Relaxed surfaces of ReAsSe (Pmn21)

Miller indices refer to the conventional cell with roughly a = 3.0 Å, b = 5.4 Å, c = 6.2 Å. A slab's termination, or an adsorbate's site, needn't be the most stable one. Unless it was free, the lattice is the bulk crystal's, which may come from another functional.

A (010) slab (6 As, 6 Re and 6 Se atoms), relaxed in r2SCAN+rVV10:
18
Lattice="3.1447 0 0 0 6.2196 0 0 0 31.6296" pbc="T T F"
Se 1.572 0.375 7.271
Re 0 5.962 9.012
As 0 3.93 10.144
As 1.572 0.708 10.634
Re 1.572 2.881 11.716
Se 1.572 5.239 12.694
Se 0 2.131 13.499
Re 0 6.019 14.44
As 0 3.842 15.481
As 1.572 0.732 16.149
Re 1.572 2.909 17.19
Se 1.572 5.241 18.131
Se 0 2.13 18.936
Re 0 5.991 19.914
As 0 3.817 20.995
As 1.572 0.82 21.486
Re 1.572 2.852 22.617
Se 0 3.484 24.359

A (100) slab (20 As, 20 Re and 20 Se atoms), relaxed in r2SCAN+rVV10:
60
Lattice="6.2196 0 0 0 10.8577 0 0 0 30.2434" pbc="T T F"
Se 4.137 7.8 7.21
As 2.232 5.884 7.406
Se 1.036 9.267 7.801
Re 0.137 6.965 8.139
As 5.253 4.86 8.589
Se 0.783 3.003 8.664
Re 2.994 4.15 8.981
Re 3.26 9.403 9.011
As 5.319 10.516 8.975
As 2.235 0.328 10.348
Se 3.908 2.284 10.31
Re 0.015 6.739 10.449
Re 0.023 1.349 10.486
As 2.225 5.731 10.494
Se 3.945 7.695 10.471
Se 0.794 8.505 11.908
Se 0.838 3.094 11.976
Re 3.157 4.013 12.006
As 5.365 5.024 11.994
Re 3.142 9.448 11.984
As 5.321 10.494 12.004
As 2.227 0.312 13.538
Re 0.037 1.348 13.547
Se 3.929 2.26 13.544
As 2.226 5.731 13.568
Re 0.036 6.757 13.622
Se 3.932 7.699 13.565
Se 0.826 3.1 15.134
Re 3.146 4.016 15.13
As 5.342 5.044 15.112
Se 0.826 8.528 15.109
Re 3.146 9.445 15.114
As 5.342 10.473 15.132
Re 0.036 1.328 16.621
As 2.226 0.302 16.675
Se 3.932 2.27 16.679
As 2.227 5.741 16.706
Re 0.037 6.776 16.697
Se 3.929 7.689 16.699
As 5.321 5.065 18.24
Re 3.157 9.442 18.237
As 5.365 10.453 18.25
Se 0.794 3.076 18.336
Re 3.142 4.02 18.26
Se 0.838 8.523 18.267
As 2.225 0.302 19.75
Re 0.015 1.31 19.794
Se 3.945 2.266 19.772
Re 0.023 6.778 19.757
As 2.235 5.757 19.895
Se 3.908 7.713 19.933
Re 3.26 3.974 21.233
As 5.319 5.087 21.269
Re 2.994 9.578 21.262
Se 0.783 8.432 21.579
As 5.253 10.289 21.654
Re 0.137 1.536 22.104
Se 1.036 3.838 22.442
As 2.232 0.455 22.837
Se 4.137 2.371 23.033

A (011) slab (8 As, 8 Re and 8 Se atoms), relaxed in r2SCAN+rVV10 with the first 10 atoms held:
24
Lattice="3.1447 0 0 0 8.2556 0 0 0 30.5272" pbc="T T F"
Se 1.572 8.029 12.422
Re 0 1.515 13.228
Re 1.572 5.664 13.253
As 1.572 3.342 13.912
Se 0 6.227 15.087
As 0 0.548 15.44
Se 1.572 3.343 16.512
Re 1.572 0.979 17.343
Re 0 5.085 17.318
As 1.572 6.912 18.002
As 0 0.533 7.765
Se 1.572 4.443 8.248
Re 1.572 2.023 9.106
Re 0 6.206 9.145
As 1.572 7.956 9.927
Se 0 2.605 10.931
As 0 5.252 11.322
Se 0 1.527 19.2
As 0 4.145 19.567
Se 1.572 6.926 20.483
Re 0 0.355 21.348
Re 1.572 4.572 21.482
As 1.572 2.207 22.039
Se 0 5.832 23

A (110) slab (10 As, 10 Re and 10 Se atoms), relaxed in r2SCAN+rVV10:
30
Lattice="6.2196 0 0 0 6.2739 0 0 0 26.4212" pbc="T T F"
Se 3.932 3.638 7.162
As 5.338 0.599 7.424
Re 3.251 5.922 7.934
Re 6.167 2.796 7.96
As 2.219 1.85 8.129
Se 0.854 5.059 8.095
As 5.325 2.095 10.042
Se 3.956 5.156 10.045
Re 3.123 1.183 10.543
Re 0.065 4.354 10.476
Se 0.832 0.365 10.959
As 2.239 3.433 10.976
Se 3.934 0.444 12.74
As 5.356 3.658 12.693
Re 3.164 2.758 13.207
Re 0.054 5.911 13.214
Se 0.825 1.951 13.681
As 2.247 5.011 13.728
As 5.348 5.236 15.445
Se 3.942 2.03 15.463
Re 0.013 1.212 15.878
Re 3.175 4.316 15.945
As 2.215 0.301 16.379
Se 0.846 3.514 16.376
As 5.328 0.545 18.292
Se 3.964 3.61 18.327
Re 0.141 2.748 18.487
Re 3.057 5.873 18.461
As 2.228 1.797 18.998
Se 0.822 5.031 19.259
